Relaxed structures: Fm-3m Al(100) on P4/nmm ThOSe(001)

2 cells of Al(100) on 1 of ThOSe(001), with [010] along [100]; the film is strained by +1.3% and +1.3% in the plane and −1.3% along its normal. The learned potential PET-MAD placed the film on the substrate, for up to three pairs of terminations. DFT then relaxed up to 6 Å on each side of the interface, with the rest of the substrate held and the rest of the film rigid, and the same atoms of each slab alone.

The interface (12 Al, 8 O, 8 Se and 8 Th atoms), relaxed in r2SCAN+rVV10:
36
Lattice="4.0301 0 0 0 4.0301 0 0 0 51.84" pbc="T T F"
Se 2.012 0.003 6.632
Th 0 2.014 7.916
O 2.018 2.016 9.211
O 0.004 4.029 9.21
Th 2.015 0.001 10.533
Se 0 2.015 11.74
Se 2.015 0 13.682
Th 0 2.015 14.906
O 0 0 16.232
O 2.015 2.015 16.232
Th 2.015 0 17.558
Se 0 2.015 18.782
Se 2.015 0 20.724
Th 0 2.015 21.948
O 0 0 23.274
O 2.015 2.015 23.274
Th 2.015 0 24.6
Se 0 2.015 25.824
Se 2.015 0 27.766
Th 0 2.015 28.943
O 0 0 30.311
O 2.016 2.015 30.311
Th 2.015 0.001 31.595
Se 0.001 2.015 32.851
Al 0.005 2.015 35.337
Al 2.019 4.03 35.352
Al 0.005 0 37.282
Al 2.02 2.015 37.282
Al 2.02 0 39.297
Al 0.005 2.015 39.254
Al 0.005 0.001 41.362
Al 2.02 2.016 41.362
Al 2.021 0 43.354
Al 0.006 2.015 43.354
Al 2.021 2.014 45.363
Al 0.006 4.029 45.363

The slab of P4/nmm ThOSe(001) alone (8 O, 8 Se and 8 Th atoms), relaxed in r2SCAN+rVV10:
24
Lattice="4.0301 0 0 0 4.0301 0 0 0 40.32" pbc="T T F"
Se 2.012 0.003 7.036
Th 0 2.014 8.321
O 2.018 2.016 9.616
O 0.004 4.029 9.615
Th 2.015 0.001 10.937
Se 0 2.015 12.145
Se 2.015 0 14.087
Th 0 2.015 15.311
O 0 0 16.637
O 2.015 2.015 16.637
Th 2.015 0 17.963
Se 0 2.015 19.187
Se 2.015 0 21.129
Th 0 2.015 22.352
O 0 0 23.678
O 2.015 2.015 23.678
Th 2.015 0 25.004
Se 0 2.015 26.228
Se 2.015 0 28.17
Th 0 2.015 29.39
O 0 0 30.71
O 2.015 2.015 30.71
Th 2.014 0 32.026
Se 0 2.015 33.339

The strained slab of Fm-3m Al(100) alone (12 Al atoms), relaxed in r2SCAN+rVV10:
12
Lattice="4.0301 0 0 0 4.0301 0 0 0 23.04" pbc="T T F"
Al 2.023 0.002 6.437
Al 0.008 2.017 6.437
Al 0.008 0.002 8.437
Al 2.023 2.017 8.437
Al 2.023 0.002 10.426
Al 0.008 2.017 10.426
Al 0.007 0.002 12.519
Al 2.022 2.017 12.519
Al 2.023 0.001 14.511
Al 0.008 2.016 14.511
Al 0.009 0 16.52
Al 2.024 2.015 16.52
